Relaxed point defects in Cu2Al2Se3S (C2)

Each is one defect in a periodic cell, named by the atoms that it adds and removes. Nearby atoms may have rearranged, and its site needn't be the most stable one. Unless it was free, the lattice is the bulk crystal's, which may come from another functional.

One interstitial N atom (Al12Cu12NS6Se18, charge -2, atomic moments summing to 0.8 μB), loosely relaxed in r2SCAN:
49
Lattice="3.6268 -8.2794 4.9355 3.6268 8.2794 4.9355 -4.9298 0 9.8689" pbc="T T T"
Se 1.314 -1.573 3.816
Se 1.416 4.008 3.834
Cu -0.583 -0.149 4.233
Cu 1.913 -3.134 5.84
Cu 1.896 2.679 5.776
Se -0.07 1.306 6.158
Al 4.195 -0.064 6.806
Al 3.783 -5.393 6.949
Al 4.213 5.427 6.854
S 2.392 -7.207 7.397
N 2.393 -4.258 7.408
S 2.395 -1.234 7.401
S 2.393 4.181 7.402
Al 1.002 -5.395 7.858
Al 0.571 5.426 7.95
Al 0.594 -0.064 7.993
Se -1.261 -1.462 8.6
Se 4.855 1.306 8.643
Se -1.224 4.029 8.672
Cu 2.878 -3.137 8.974
Cu 2.89 2.679 9.028
Cu -3.055 0.068 9.252
Se 1.092 6.831 9.826
Se 1.076 1.316 9.875
Se 0.975 -4.266 10.073
Cu 5.375 -0.156 10.562
Cu -0.746 -2.678 10.672
Cu -0.743 2.731 10.691
Se 3.473 -1.575 10.986
Se 3.376 4.007 10.968
Se -2.668 1.402 11.217
Al 1.763 -0.05 11.738
Al 1.682 5.432 11.678
Al 1.673 -5.663 11.804
S -0.073 -7.019 12.339
S -0.071 -1.287 12.334
S -0.07 4.166 12.335
Al -1.818 -5.66 12.871
Al -1.907 -0.051 12.931
Al -1.822 5.433 12.99
Se 2.523 1.4 13.455
Cu 0.602 -2.675 13.999
Cu 0.601 2.733 13.982
Se -1.122 -4.262 14.603
Se -1.223 1.316 14.794
Se -1.231 6.829 14.845
Cu 2.918 0.07 15.422
Se 1.077 4.03 16.003
Se 1.123 -1.46 16.07

One interstitial N atom (Al32Cu32NS16Se48, charge -1), relaxed in r2SCAN:
129
Lattice="-14.6484 0 4.9323 -9.7186 -11.0392 -4.9366 9.7186 -11.0392 4.9366" pbc="T T T"
Cu -11.526 -11.052 -4.169
Al -8.922 -8.24 -2.97
S -10.846 -9.655 -2.533
S -4.858 -12.431 -2.439
N -7.782 -7.095 -2.162
Al -6.61 -5.778 -2.071
Al -6.661 -11.132 -1.885
Al -12.64 -8.442 -1.875
Se -14.552 -9.775 -1.259
Se -2.423 -15.266 -1.228
Se -8.506 -12.517 -1.228
Se -2.433 -4.247 -1.237
Cu -10.378 -11.029 -0.785
Se -9.078 -7.118 -0.758
Cu -4.275 -13.802 -0.708
Cu -4.299 -8.286 -0.748
Se -6.172 -4.383 -0.101
Se -6.077 -15.291 0.016
Se -12.176 -12.529 -0.02
Se -0.02 -12.523 0.001
Se -18.225 -9.791 -0.029
Se -6.171 -9.69 -0.008
Se -0.001 -7.009 0.009
Se -0.021 -1.502 0.014
Se -12.281 -7.047 0.063
Cu -7.874 -19.335 0.74
Cu -13.991 -16.569 0.704
Cu -1.761 -16.572 0.72
Cu -7.878 -13.812 0.737
Cu -13.97 -11.054 0.729
Cu -1.809 -11.045 0.739
Cu -20.045 -8.362 0.712
Cu -1.803 -5.536 0.737
Cu -7.852 -2.802 0.7
Cu -20.07 -13.801 0.761
Cu -14.001 -5.489 0.761
Cu -7.994 -8.344 0.947
Se -9.752 -15.278 1.243
Se -15.846 -12.519 1.232
Se -3.697 -12.483 1.246
Se -21.925 -9.831 1.169
Se -15.803 -7.021 1.223
Se -3.676 -7.003 1.227
Se -3.676 -1.514 1.206
Se -3.633 -18.04 1.263
Se -9.835 -9.868 1.303
Se 2.425 -9.759 1.254
Se -9.775 -4.175 1.306
Se 2.425 -4.234 1.257
Al -5.576 -11.111 1.84
Al -5.564 -5.663 1.833
Al -17.639 -5.643 1.832
Al -5.506 -16.698 1.881
Al -11.629 -13.924 1.856
Al 0.582 -13.928 1.855
Al -17.715 -11.171 1.863
Al -11.647 -8.435 1.904
Al 0.555 -8.407 1.879
Al 0.556 -2.882 1.889
Al -11.64 -2.849 1.907
Al -5.514 -0.142 1.867
S -13.424 -15.2 2.436
S -19.365 -6.951 2.382
S -7.31 -1.43 2.446
S -7.307 -17.968 2.475
S -1.25 -15.164 2.45
S 4.87 -12.451 2.501
S -7.325 -12.437 2.473
S -13.434 -9.715 2.499
S -1.238 -9.684 2.478
S 4.866 -6.923 2.49
S -13.417 -4.15 2.496
S -1.235 -4.172 2.474
S -7.315 -6.918 2.576
Al -9.107 -16.692 3.071
Al -15.203 -13.922 3.061
Al -3.03 -13.892 3.068
Al -9.14 -11.213 3.119
Al 3.076 -11.17 3.079
Al -15.211 -8.416 3.074
Al -3.034 -8.397 3.065
Al -9.126 -5.638 3.09
Al 3.076 -5.643 3.082
Al -15.222 -2.888 3.082
Al -3.032 -2.891 3.056
Al -9.097 -0.145 3.053
Se -10.977 -18.038 3.706
Se -4.88 -15.269 3.699
Se -11.007 -12.556 3.722
Se 1.204 -12.521 3.696
Se -17.085 -9.762 3.693
Se -4.893 -9.758 3.7
Se 7.299 -9.762 3.718
Se -10.986 -7.006 3.716
Se 1.208 -7 3.706
Se -4.9 -4.249 3.661
Se -10.973 -1.463 3.724
Cu -6.694 -19.354 4.19
Cu -12.85 -16.548 4.191
Cu 5.357 -13.894 4.22
Cu -6.726 -13.795 4.202
Cu -12.845 -11.068 4.234
Cu -0.646 -11.048 4.218
Cu 5.456 -8.281 4.237
Cu -12.836 -5.532 4.227
Cu -0.652 -5.531 4.218
Cu -6.743 -2.777 4.208
Cu -0.865 -16.378 4.289
Cu -6.741 -8.316 4.276
Se -14.623 -18.037 4.942
Se -8.523 -15.277 4.918
Se -2.464 -12.512 4.947
Se 3.64 -9.769 4.944
Se -2.464 -7.004 4.934
Se -8.567 -9.785 4.964
Se -8.562 -4.236 4.959
Cu -10.303 -13.791 5.679
Cu -4.264 -11.05 5.672
Cu -10.349 -8.289 5.689
Se -12.187 -15.214 6.11
Se -6.129 -12.519 6.185
Se -0.035 -9.752 6.179
Se -6.127 -6.994 6.204
Al -7.991 -11.168 6.833
Al -1.909 -8.401 6.815
Al -7.993 -5.638 6.819
S -3.705 -9.677 7.402
Al -5.484 -8.39 8.044
Cu -3.162 -11.093 9.116

One interstitial N atom (Al32Cu32NS16Se48, atomic moments summing to 0.8 μB), loosely relaxed in r2SCAN:
129
Lattice="-14.6484 0 4.9323 -9.7186 -11.0392 -4.9366 9.7186 -11.0392 4.9366" pbc="T T T"
Cu -11.511 -11.057 -4.204
Se -7.333 -9.803 -3.713
Al -9.162 -8.411 -3.071
S -4.861 -12.444 -2.468
S -10.952 -9.689 -2.467
S -4.9 -7.003 -2.441
Al -6.669 -11.182 -1.878
Al -12.742 -8.411 -1.868
Al -6.637 -5.661 -1.87
Se -8.529 -6.984 -1.254
Se -8.531 -12.54 -1.23
Se -14.569 -9.804 -1.225
Se -2.419 -9.766 -1.226
Cu -4.283 -13.809 -0.731
Cu -10.378 -11.058 -0.731
Cu -4.261 -8.3 -0.701
Se -6.09 -15.28 0.002
Se -12.15 -12.57 0.017
Se 0.002 -12.529 0.01
Se -18.272 -9.772 -0.005
Se -6.092 -9.736 -0.047
Se -12.193 -6.995 -0.01
Se -6.096 -4.246 -0.006
Cu -1.823 -5.466 0.64
Cu -7.915 -19.334 0.704
Cu -13.968 -16.558 0.742
Cu -1.781 -16.565 0.733
Cu -20.073 -13.807 0.725
Cu -1.786 -11.04 0.744
Cu -20.107 -8.348 0.737
Cu -7.886 -8.267 0.715
Cu -14.001 -5.537 0.726
Cu -7.887 -2.768 0.735
Cu -7.93 -13.853 0.752
Cu -13.941 -11.079 0.751
Se -15.838 -12.514 1.239
Se -3.659 -12.506 1.225
Se -9.763 -9.723 1.209
Se -15.816 -7.066 1.225
Se -3.657 -6.967 1.224
Se -9.761 -4.232 1.231
Se -3.655 -1.493 1.231
Se -3.652 -18.017 1.255
Se 2.414 -9.715 1.26
Se -9.713 -15.363 1.372
Al -17.792 -5.798 1.687
Al -5.499 -11.097 1.814
Al -5.545 -16.694 1.865
Al -11.572 -13.97 1.892
Al 0.571 -13.918 1.88
Al -17.713 -11.164 1.869
Al -11.632 -8.384 1.865
Al 0.543 -8.357 1.873
Al -5.53 -5.633 1.869
Al -11.631 -2.884 1.867
Al 0.546 -2.894 1.866
Al -5.52 -0.141 1.877
S -7.282 -18.026 2.441
S -7.317 -12.335 2.359
S -13.402 -15.201 2.486
S -1.233 -15.192 2.47
S -13.405 -9.681 2.47
S -1.235 -9.656 2.468
S -7.329 -6.911 2.461
S 4.861 -6.91 2.483
S -13.429 -4.163 2.45
S -1.239 -4.185 2.454
S -7.325 -1.405 2.473
S 4.841 -12.324 2.59
Al -9.119 -11.103 3.041
Al -15.251 -2.926 3.037
Al -15.199 -13.924 3.063
Al -3.036 -13.918 3.058
Al 3.023 -11.09 3.122
Al -15.201 -8.415 3.067
Al -3.018 -8.363 3.06
Al -9.122 -5.636 3.064
Al 3.061 -5.631 3.067
Al -3.016 -2.894 3.068
Al -9.121 -0.124 3.061
Al -9.021 -16.81 3.271
Se -17.145 -4.296 3.515
Se -11.003 -18.095 3.71
Se -17.068 -15.274 3.702
Se -4.922 -15.26 3.705
Se 1.19 -12.505 3.713
Se -11.035 -12.417 3.668
Se -4.884 -9.726 3.675
Se 7.297 -9.728 3.722
Se -10.99 -6.988 3.701
Se 1.187 -6.969 3.708
Se -4.89 -4.235 3.707
Se -10.993 -1.478 3.694
Cu -6.538 -13.533 4.126
Cu -6.712 -19.379 4.191
Cu -12.812 -16.574 4.211
Cu -0.664 -16.563 4.207
Cu 5.451 -13.838 4.203
Cu -0.668 -11.034 4.196
Cu -6.745 -8.268 4.203
Cu 5.437 -8.266 4.23
Cu -12.851 -5.518 4.197
Cu -6.744 -2.766 4.214
Cu -12.89 -11.001 4.254
Cu -0.648 -5.472 4.263
Se -8.629 -14.45 4.759
Se -14.632 -18.035 4.936
Se -2.466 -12.526 4.925
Se -8.556 -9.738 4.932
Se -14.664 -6.988 4.919
Se -2.456 -6.991 4.938
Se -8.556 -4.241 4.933
Se -14.68 -1.527 4.909
N -8.525 -16.282 4.95
Se 3.627 -9.733 4.983
Cu -4.222 -11.011 5.625
Cu -10.353 -8.266 5.673
Cu -10.541 -13.555 5.776
Se -12.189 -15.258 6.167
Se -6.093 -12.423 6.21
Se -0.048 -9.759 6.163
Se -6.125 -6.984 6.167
Se -12.224 -4.231 6.161
Al -8.009 -11.108 6.823
Al -1.91 -8.402 6.802
Al -7.994 -5.636 6.805
S -3.705 -9.676 7.399
Al -5.484 -8.385 8.001
Cu -3.156 -11.075 9.12

One interstitial O atom (Al12Cu12OS6Se18, charge -2), loosely relaxed in r2SCAN:
49
Lattice="3.6268 -8.2794 4.9355 3.6268 8.2794 4.9355 -4.9298 0 9.8689" pbc="T T T"
Se 1.286 -1.534 3.742
Se 1.357 4.042 3.803
Cu -0.601 -0.134 4.26
Cu 1.884 2.707 5.737
Cu 1.857 -2.915 5.766
Se -0.046 1.288 6.178
Al 4.19 -0.12 6.799
Al 4.202 5.424 6.82
Al 3.779 -5.414 6.94
S 2.393 -7.216 7.402
O 2.39 -4.416 7.403
S 2.394 -1.345 7.402
S 2.392 4.17 7.4
Al 1.004 -5.416 7.865
Al 0.596 -0.121 8.003
Al 0.583 5.424 7.984
Se -1.276 -1.476 8.622
Se 4.832 1.285 8.626
Se -1.232 4.028 8.657
Cu 2.936 -2.913 9.04
Cu 2.901 2.706 9.062
Cu -3.07 0.071 9.241
Se 1.112 1.283 9.868
Se 1.106 6.816 9.868
Se 1.05 -4.237 10.036
Cu 5.394 -0.137 10.544
Cu -0.708 -2.711 10.673
Cu -0.713 2.715 10.65
Se 3.431 4.04 10.996
Se 3.502 -1.534 11.061
Se -2.658 1.418 11.194
Al 1.683 5.401 11.708
Al 1.687 -5.658 11.777
Al 1.765 -0.048 11.773
S -0.072 -6.993 12.337
S -0.071 -1.296 12.335
S -0.072 4.123 12.335
Al -1.833 -5.658 12.898
Al -1.908 -0.047 12.899
Al -1.826 5.405 12.96
Se 2.516 1.419 13.477
Cu 0.567 -2.707 13.999
Cu 0.572 2.719 14.024
Se -1.193 -4.235 14.639
Se -1.257 1.284 14.804
Se -1.247 6.815 14.804
Cu 2.934 0.074 15.43
Se 1.136 -1.47 16.047
Se 1.088 4.028 16.018

One interstitial O atom (Al32Cu32OS16Se48), relaxed in r2SCAN:
129
Lattice="-14.6484 0 4.9323 -9.7186 -11.0392 -4.9366 9.7186 -11.0392 4.9366" pbc="T T T"
Se -7.455 -9.634 -3.633
Al -15.22 -11.121 -3.002
S -4.874 -12.439 -2.464
S -10.953 -9.9 -2.462
Al -6.691 -11.115 -1.936
Al -6.593 -5.628 -1.853
Se -14.459 -9.64 -1.307
Se -2.398 -15.358 -1.162
Se -8.483 -12.548 -1.241
Se -8.325 -7.043 -1.123
Cu -4.245 -13.836 -0.753
Cu -10.422 -5.848 -0.82
Cu -10.346 -11.147 -0.676
Cu -4.273 -8.292 -0.728
Se -6.103 -15.265 -0.026
Se -12.216 -12.534 0.005
Se -18.281 -9.76 -0.005
Se -6.064 -9.793 -0.011
Se -6.079 -4.224 0.02
Se -12.309 -7.016 0.162
Cu -14.02 -10.998 0.644
Cu -7.898 -19.335 0.731
Cu -13.981 -16.579 0.725
Cu -20.074 -13.799 0.726
Cu -7.889 -13.816 0.742
Cu -1.795 -11.055 0.727
Cu -1.796 -5.535 0.731
Cu -1.808 -0.106 0.683
Cu -1.765 -16.886 0.809
Cu -20.136 -8.357 0.774
Cu -7.82 -8.367 0.827
Cu -14.075 -5.5 0.767
Cu -7.923 -2.802 0.756
Se -3.867 -18.084 1.119
Se -9.764 -15.277 1.236
Se -15.852 -12.525 1.244
Se -3.668 -12.523 1.221
Se -9.761 -9.77 1.244
Se 2.418 -9.769 1.244
Se -15.876 -7.03 1.22
Se -3.667 -6.998 1.239
Se -9.787 -4.318 1.158
Se -3.697 -1.498 1.236
Se 2.422 -15.286 1.252
Al -5.597 -16.665 1.849
Al -11.616 -2.906 1.846
Al -11.631 -13.921 1.86
Al 0.557 -13.914 1.872
Al -17.73 -11.174 1.856
Al -5.53 -11.175 1.859
Al -11.639 -8.45 1.929
Al 0.554 -8.41 1.866
Al -17.711 -5.647 1.86
Al -5.527 -5.64 1.876
Al 0.557 -2.891 1.87
Al 0.178 -19.192 2.005
O -1.241 -18.088 2.456
S -7.349 -17.971 2.475
S -13.419 -15.199 2.452
S -1.237 -15.149 2.464
S -7.319 -12.451 2.471
S 4.849 -12.453 2.465
S -13.44 -9.727 2.479
S -1.235 -9.691 2.468
S -19.487 -6.931 2.456
S -7.315 -6.914 2.5
S -13.413 -4.164 2.477
S -1.236 -4.169 2.469
S -7.32 -1.401 2.465
Al -2.652 -19.196 2.925
Al -9.125 -16.686 3.067
Al -15.216 -13.942 3.08
Al -3.027 -13.912 3.058
Al -9.115 -11.179 3.066
Al 3.057 -11.179 3.074
Al -15.212 -8.419 3.061
Al -3.024 -8.408 3.065
Al -9.126 -5.647 3.06
Al 3.056 -5.64 3.056
Al -15.204 -2.889 3.065
Al -3.027 -2.887 3.063
Al -9.114 -0.136 3.073
Se -10.959 -18.07 3.706
Se -4.889 -15.288 3.682
Se -10.982 -12.527 3.697
Se 1.196 -12.53 3.711
Se -17.08 -9.77 3.689
Se -4.884 -9.772 3.692
Se -10.975 -7.012 3.723
Se 1.197 -7.004 3.694
Se -17.071 -4.243 3.692
Se -4.893 -4.238 3.704
Se -10.993 -1.489 3.682
Cu 5.366 -8.369 4.113
Cu -6.691 -19.395 4.164
Cu -12.747 -16.534 4.166
Cu -6.741 -13.819 4.207
Cu 5.438 -13.812 4.201
Cu -12.835 -11.062 4.216
Cu -0.656 -11.054 4.211
Cu -6.744 -8.316 4.201
Cu -12.836 -5.543 4.208
Cu -0.654 -5.533 4.209
Cu -6.75 -2.762 4.206
Cu -12.801 -22.033 4.291
Se -14.524 -18.053 4.76
Se -8.554 -15.284 4.93
Se -14.644 -12.526 4.929
Se -2.47 -12.526 4.933
Se -8.554 -9.78 4.931
Se 3.597 -9.797 4.944
Se -14.653 -7.014 4.927
Se -2.462 -7.012 4.936
Se -8.56 -4.236 4.933
Se -14.613 -1.503 4.918
Cu -10.357 -13.823 5.662
Cu -4.265 -11.064 5.66
Cu -10.352 -8.322 5.669
Se -6.14 -7.004 6.141
Se -6.135 -12.525 6.17
Se -0.039 -9.768 6.176
Se -12.224 -4.238 6.159
Al -8.005 -11.18 6.799
Al -1.906 -8.417 6.802
Al -7.996 -5.651 6.804
S -3.676 -9.726 7.395
S -9.805 -6.917 7.368
Al -5.481 -8.447 7.933
Se -7.353 -9.774 8.621

One interstitial O atom (Al32Cu32OS16Se48, charge -1, atomic moments summing to 0.9 μB), relaxed in r2SCAN:
129
Lattice="-14.6484 0 4.9323 -9.7186 -11.0392 -4.9366 9.7186 -11.0392 4.9366" pbc="T T T"
Se -7.454 -9.628 -3.63
Al -15.218 -11.112 -3.006
S -4.879 -12.428 -2.468
S -10.953 -9.916 -2.464
Al -6.694 -11.107 -1.935
Al -6.602 -5.632 -1.851
Se -14.456 -9.638 -1.309
Se -2.405 -15.338 -1.187
Se -8.482 -12.549 -1.24
Se -8.324 -7.043 -1.122
Cu -4.251 -13.827 -0.76
Cu -10.412 -5.823 -0.81
Cu -10.352 -11.152 -0.674
Cu -4.278 -8.293 -0.728
Se -6.103 -15.264 -0.026
Se -12.222 -12.538 0.009
Se -18.278 -9.754 -0.006
Se -6.068 -9.793 -0.006
Se -6.082 -4.224 0.018
Se -12.304 -7.018 0.169
Cu -14.018 -10.984 0.642
Cu -7.892 -19.335 0.731
Cu -13.983 -16.581 0.724
Cu -20.069 -13.799 0.728
Cu -7.888 -13.819 0.743
Cu -1.795 -11.056 0.729
Cu -1.798 -5.537 0.732
Cu -1.815 -0.112 0.682
Cu -1.77 -16.851 0.808
Cu -20.136 -8.354 0.775
Cu -7.83 -8.363 0.835
Cu -14.068 -5.493 0.776
Cu -7.923 -2.795 0.764
Se -3.86 -18.078 1.117
Se -9.766 -15.28 1.235
Se 2.418 -15.288 1.249
Se -15.85 -12.512 1.24
Se -3.665 -12.526 1.224
Se -9.766 -9.772 1.247
Se 2.419 -9.768 1.246
Se -15.877 -7.026 1.225
Se -3.671 -6.998 1.24
Se -9.786 -4.303 1.175
Se -3.703 -1.505 1.236
Al -5.587 -16.671 1.844
Al -11.635 -13.926 1.859
Al 0.553 -13.92 1.871
Al -17.733 -11.169 1.853
Al -5.53 -11.18 1.856
Al -11.646 -8.444 1.924
Al 0.556 -8.407 1.865
Al -17.713 -5.648 1.861
Al -5.533 -5.638 1.874
Al -11.609 -2.898 1.859
Al 0.557 -2.885 1.868
Al 0.167 -19.192 2.01
S -13.425 -15.197 2.449
O -1.236 -18.116 2.467
S -7.347 -17.968 2.473
S -1.235 -15.16 2.465
S -7.32 -12.454 2.473
S 4.849 -12.453 2.463
S -13.44 -9.731 2.485
S -1.235 -9.687 2.468
S -19.488 -6.928 2.457
S -7.315 -6.912 2.506
S -13.41 -4.158 2.482
S -1.235 -4.167 2.468
S -7.314 -1.392 2.467
Al -2.639 -19.194 2.925
Al -9.124 -16.689 3.065
Al -15.225 -13.936 3.067
Al -3.023 -13.92 3.058
Al -9.117 -11.18 3.063
Al 3.057 -11.181 3.076
Al -15.214 -8.421 3.057
Al -3.026 -8.407 3.065
Al -9.126 -5.643 3.059
Al 3.062 -5.637 3.055
Al -15.202 -2.887 3.066
Al -3.028 -2.885 3.063
Al -9.108 -0.131 3.074
Se -10.958 -18.068 3.703
Se -4.885 -15.292 3.682
Se -10.985 -12.529 3.697
Se 1.196 -12.531 3.709
Se -17.08 -9.771 3.691
Se -4.885 -9.772 3.689
Se -10.974 -7.01 3.722
Se 1.202 -7.002 3.691
Se -17.07 -4.243 3.693
Se -4.894 -4.237 3.703
Se -10.988 -1.476 3.689
Cu 5.38 -8.363 4.106
Cu -6.685 -19.391 4.161
Cu -12.754 -16.531 4.158
Cu -6.735 -13.824 4.206
Cu 5.436 -13.816 4.197
Cu -12.84 -11.068 4.222
Cu -0.656 -11.054 4.21
Cu -6.745 -8.315 4.207
Cu -12.834 -5.542 4.209
Cu -0.652 -5.535 4.206
Cu -6.75 -2.76 4.207
Cu -12.799 -22.02 4.293
Se -14.534 -18.052 4.761
Se -8.556 -15.285 4.929
Se -14.651 -12.532 4.928
Se -2.463 -12.534 4.932
Se -8.556 -9.783 4.931
Se 3.602 -9.794 4.937
Se -14.654 -7.016 4.925
Se -2.462 -7.014 4.935
Se -8.56 -4.237 4.928
Se -14.611 -1.5 4.915
Cu -10.36 -13.827 5.664
Cu -4.259 -11.069 5.653
Cu -10.352 -8.318 5.666
Se -6.143 -7.002 6.144
Se -6.132 -12.524 6.167
Se -0.038 -9.767 6.174
Se -12.223 -4.234 6.16
Al -8.003 -11.18 6.801
Al -1.906 -8.418 6.805
Al -7.996 -5.642 6.8
S -3.678 -9.726 7.386
S -9.803 -6.912 7.364
Al -5.474 -8.439 7.941
Se -7.349 -9.774 8.619

One interstitial Mg atom (Al12Cu12MgS6Se18, charge +2), loosely relaxed in r2SCAN:
49
Lattice="3.6268 -8.2794 4.9355 3.6268 8.2794 4.9355 -4.9298 0 9.8689" pbc="T T T"
Se 1.241 4.05 3.662
Se 1.215 -1.515 3.756
Cu -0.632 -0.042 4.249
Se 3.6 1.272 4.956
Se 3.666 6.93 5.088
Cu 1.849 -2.775 5.73
Cu 1.818 2.775 5.657
Se -0.026 1.294 6.166
Al 4.147 -0.109 6.835
Al 4.005 -5.723 6.889
Al 4.222 5.377 6.852
S 2.378 -1.384 7.439
S 2.407 4.121 7.385
S 2.285 -6.975 7.487
Al 0.517 -5.629 8.019
Al 0.571 -0.104 8.012
Al 0.656 5.434 7.972
Se -1.238 4.065 8.504
Se -1.272 -1.473 8.645
Se 4.832 1.299 8.644
Cu 2.98 -2.795 9.113
Cu -3.085 0.022 9.099
Cu 2.974 2.78 9.124
Se 1.151 -4.227 9.84
Se 1.195 1.288 9.889
Se 1.143 6.816 9.858
Cu -0.657 -2.8 10.588
Cu 5.393 0.043 10.622
Mg -2.186 3.934 10.822
Se 3.608 -1.498 11.069
Se -2.566 1.279 11.147
Se 3.583 4.042 11.096
Cu -0.314 2.184 11.486
Al 1.698 -5.669 11.656
Al 1.758 -0.157 11.717
Al 1.767 5.454 11.705
S -0.072 -6.925 12.322
S -0.097 -1.381 12.273
S -0.128 4.269 12.394
Al -1.863 -5.654 12.899
Al -1.869 -0.159 13
Al -1.879 5.605 13.154
Se 2.306 1.257 13.575
Cu 0.532 -2.685 13.964
Cu 0.429 2.713 13.999
Se -1.265 -4.273 14.839
Cu 2.984 -0.006 15.528
Se 1.113 4.015 15.999
Se 1.123 -1.484 16.078

One interstitial Mg atom (Al12Cu12MgS6Se18), relaxed in r2SCAN:
49
Lattice="3.6268 -8.2794 4.9355 3.6268 8.2794 4.9355 -4.9298 0 9.8689" pbc="T T T"
Se 1.176 -1.574 3.55
Cu -0.623 -0.082 4.146
Se 3.534 1.288 4.866
Se 3.601 7.024 4.97
Cu 1.923 -2.688 5.551
Cu 1.652 2.817 5.658
Se 0.138 -4.254 6.078
Se -0.086 1.243 6.118
Al 4.168 5.253 6.564
Al 4.191 -0.083 6.731
Al 4.195 -5.642 6.808
S 2.384 -1.359 7.339
S 2.415 -6.934 7.404
S 2.3 4.139 7.448
Al 0.661 -5.627 7.964
Al 0.6 -0.098 7.958
Al 0.544 5.423 7.996
Se 4.698 -4.167 8.573
Se -1.269 -1.485 8.571
Se 4.805 1.332 8.557
Se -1.309 4.048 8.583
Cu 2.91 -2.648 9.12
Cu 2.934 2.764 9.118
Cu -3.087 0.117 9.203
Se 1.186 -4.222 9.822
Se 1.149 1.296 9.821
Se 1.14 6.814 9.887
Cu -0.574 -2.735 10.548
Cu -0.585 2.841 10.55
Cu 5.385 0.138 10.559
Se -2.316 -4.254 11.118
Se 3.594 -1.431 11.089
Se -2.428 1.372 11.123
Al 1.934 5.323 11.637
Al 1.721 -5.632 11.678
Al 1.715 -0.1 11.679
S 0.06 4.204 12.242
S -0.055 -6.955 12.275
S -0.074 -1.361 12.265
Mg -0.622 6.635 12.443
Al -1.819 -5.652 12.94
Al -1.909 -0.165 12.886
Se 2.358 1.362 13.458
Cu 0.473 -2.757 13.962
Cu 0.502 2.783 14.087
Al -1.561 4.24 14.221
Se -1.256 -4.267 14.789
Cu 2.864 0.058 15.382
Se 1.018 -1.436 15.888

One interstitial Mg atom (Al12Cu12MgS6Se18, charge -2), relaxed in r2SCAN:
49
Lattice="3.6268 -8.2794 4.9355 3.6268 8.2794 4.9355 -4.9298 0 9.8689" pbc="T T T"
Se 1.183 -1.559 3.439
Cu -0.458 -0.011 4.272
Se 3.603 -4.3 4.954
Cu 2.497 3.457 5.294
Cu 1.741 -2.677 5.473
Se 0.281 1.376 6.166
Al 4.068 5.15 6.348
Al 4.323 -5.769 6.736
Al 4.257 -0.223 6.736
S 2.453 -6.911 7.337
S 2.385 -1.427 7.314
S 2.313 4.148 7.468
Mg 1.811 -4.463 7.591
Al 0.657 -0.075 7.944
Al 0.51 5.35 7.991
Se 4.515 -4.223 8.515
Se -1.259 -1.374 8.547
Se 4.769 1.299 8.535
Se -1.329 3.93 8.469
Cu 2.916 2.715 9.105
Cu 2.825 -2.547 9.239
Cu -3.078 0.12 9.188
Al 0.92 -7.004 9.312
Se 1.095 6.851 9.796
Se 1.077 -4.006 9.939
Se 1.207 1.203 9.89
Cu -0.501 2.834 10.432
Cu 5.437 0.117 10.525
Cu -0.642 -2.496 10.576
Se 3.536 4.108 10.961
Se -2.303 -4.165 11.132
Se -2.298 1.312 11.125
Se 3.64 -1.391 11.151
Al 1.73 -5.834 11.4
Al 1.778 5.468 11.662
Al 1.74 -0.11 11.838
S 0.034 4.176 12.167
S -0.127 -6.929 12.378
S -0.016 -1.427 12.427
Al -1.88 -5.651 12.918
Al -1.848 -0.204 12.955
Al -1.762 5.12 13.335
Se 2.242 1.36 13.589
Cu 0.551 -2.836 14.16
Cu -0.217 3.427 14.343
Se -1.27 1.173 14.788
Se -1.29 7.012 14.767
Cu 2.716 -0.026 15.594
Se 1.132 -1.695 16.213

One interstitial Mg atom (Al12Cu12MgS6Se18, charge -4), relaxed in r2SCAN:
49
Lattice="3.6268 -8.2794 4.9355 3.6268 8.2794 4.9355 -4.9298 0 9.8689" pbc="T T T"
Se 1.199 -1.651 3.614
Cu -0.542 -0.178 4.341
Cu 3.31 -2.207 4.648
Cu 1.94 2.924 5.526
Se 0.191 1.325 6.027
Al 3.774 -0.657 6.399
Mg 2.066 -3.154 6.59
Al 4.133 5.341 6.678
Al 3.631 -5.504 6.979
Al -1.734 2.248 7.153
S 2.391 4.104 7.419
S 2.36 -7.343 7.46
Al 1.094 -5.486 7.942
S 2.001 -1.129 7.911
Al 0.657 5.428 8.067
Al 0.029 0.257 8.239
Se 4.681 1.09 8.48
Se 4.772 -4.059 8.623
Se -1.153 4.076 8.69
Se -1.404 -1.705 8.79
Cu -2.186 0.775 9.003
Cu 3.023 2.676 9.102
Cu 2.74 -2.789 9.326
Se 1.236 6.737 9.976
Se 1.181 1.412 10.073
Se 1.198 -4.461 10.164
Cu 5.396 -0.062 10.449
Cu -0.555 -2.91 10.712
Cu -0.838 2.624 10.657
Se 3.444 3.994 11.108
Se 3.571 -1.481 11.203
Se -2.765 1.349 11.315
Al 1.777 -0.035 11.849
Al 1.635 5.302 11.863
S -0.203 -7.041 12.312
S -0.077 -1.334 12.332
S -0.165 4.049 12.365
Al -2.023 -5.872 12.839
Al -1.853 5.432 12.938
Al -1.923 -0.07 13.039
Se 2.566 1.393 13.553
Cu 0.762 -2.615 14.031
Cu 0.616 2.713 14.041
Se -1.096 -4.52 14.574
Se -1.245 1.358 14.817
Se -1.294 6.795 14.783
Cu 3.078 -0.003 15.419
Se 1.096 3.985 16.048
Se 1.265 -1.422 16.065
